Relaxed crystal structures

KPd2Se3 (P-3m1), relaxed in r2SCAN+rVV10:
{"group": "P-3m1", "cell": {"a": 7.302, "c": 6.518}, "sites": [["Pd", "1a", 0, 0, 0], ["Pd", "3e", 0.5, 0, 0], ["K", "2d", "1/3", "2/3", 0.3914], ["Se", "6i", 0.8303, 0.1697, 0.1985]]}

NaPd2Se3 (P-3m1), relaxed in r2SCAN+rVV10:
{"group": "P-3m1", "cell": {"a": 7.317, "c": 5.689}, "sites": [["Pd", "1a", 0, 0, 0], ["Pd", "3e", 0.5, 0, 0], ["Na", "2d", "1/3", "2/3", 0.3796], ["Se", "6i", 0.8297, 0.1703, 0.2262]]}

K2Pd3PtSe6 (P-3m1), relaxed in r2SCAN+rVV10:
{"group": "P-3m1", "cell": {"a": 7.319, "c": 6.46}, "sites": [["Pt", "1a", 0, 0, 0], ["Pd", "3e", 0.5, 0, 0], ["K", "2d", "1/3", "2/3", 0.3923], ["Se", "6i", 0.8307, 0.1693, 0.1997]]}

Rb2Pd3PtSe6 (P-3m1), relaxed in r2SCAN+rVV10:
{"group": "P-3m1", "cell": {"a": 7.327, "c": 6.804}, "sites": [["Pt", "1a", 0, 0, 0], ["Pd", "3e", 0.5, 0, 0], ["Rb", "2d", "1/3", "2/3", 0.395], ["Se", "6i", 0.8308, 0.1692, 0.1893]]}

Na2Pd3PtSe6 (P-3m1), relaxed in r2SCAN+rVV10:
{"group": "P-3m1", "cell": {"a": 7.333, "c": 5.694}, "sites": [["Pt", "1a", 0, 0, 0], ["Pd", "3e", 0.5, 0, 0], ["Na", "2d", "1/3", "2/3", 0.3792], ["Se", "6i", 0.8298, 0.1702, 0.2248]]}

KNaPd3PtSe6 (P3m1), relaxed in r2SCAN+rVV10:
{"group": "P3m1", "cell": {"a": 7.323, "c": 6.14}, "sites": [["Pt", "1a", 0, 0, 0], ["Pd", "3d", 0.5024, 0.4976, -0.014], ["K", "1b", "1/3", "2/3", 0.3813], ["Na", "1c", "2/3", "1/3", 0.6069], ["Se", "3d", 0.8277, 0.1723, 0.203], ["Se", "3d", 0.167, 0.833, 0.7849]]}

Cs2Pd3PtSe6 (R-3m), relaxed in r2SCAN:
{"group": "R-3m", "cell": {"a": 7.385, "c": 21.826}, "sites": [["Cs", "6c", 0, 0, 0.1995], ["Pt", "3a", 0, 0, 0], ["Pd", "9e", 0.5, 0, 0], ["Se", "18h", 0.1633, 0.8367, 0.6083]]}

Tl2Pd3PtSe6 (R-3m), relaxed in r2SCAN:
{"group": "R-3m", "cell": {"a": 7.354, "c": 18.652}, "sites": [["Tl", "6c", 0, 0, 0.2149], ["Pt", "3a", 0, 0, 0], ["Pd", "9e", 0.5, 0, 0], ["Se", "18h", 0.1644, 0.8356, 0.5971]]}

Cs2Pd3PtSe6 (R-3m), relaxed in r2SCAN+rVV10:
{"group": "R-3m", "cell": {"a": 7.34, "c": 21.306}, "sites": [["Cs", "6c", 0, 0, 0.1997], ["Pt", "3a", 0, 0, 0], ["Pd", "9e", 0.5, 0, 0], ["Se", "18h", 0.1631, 0.8369, 0.6063]]}
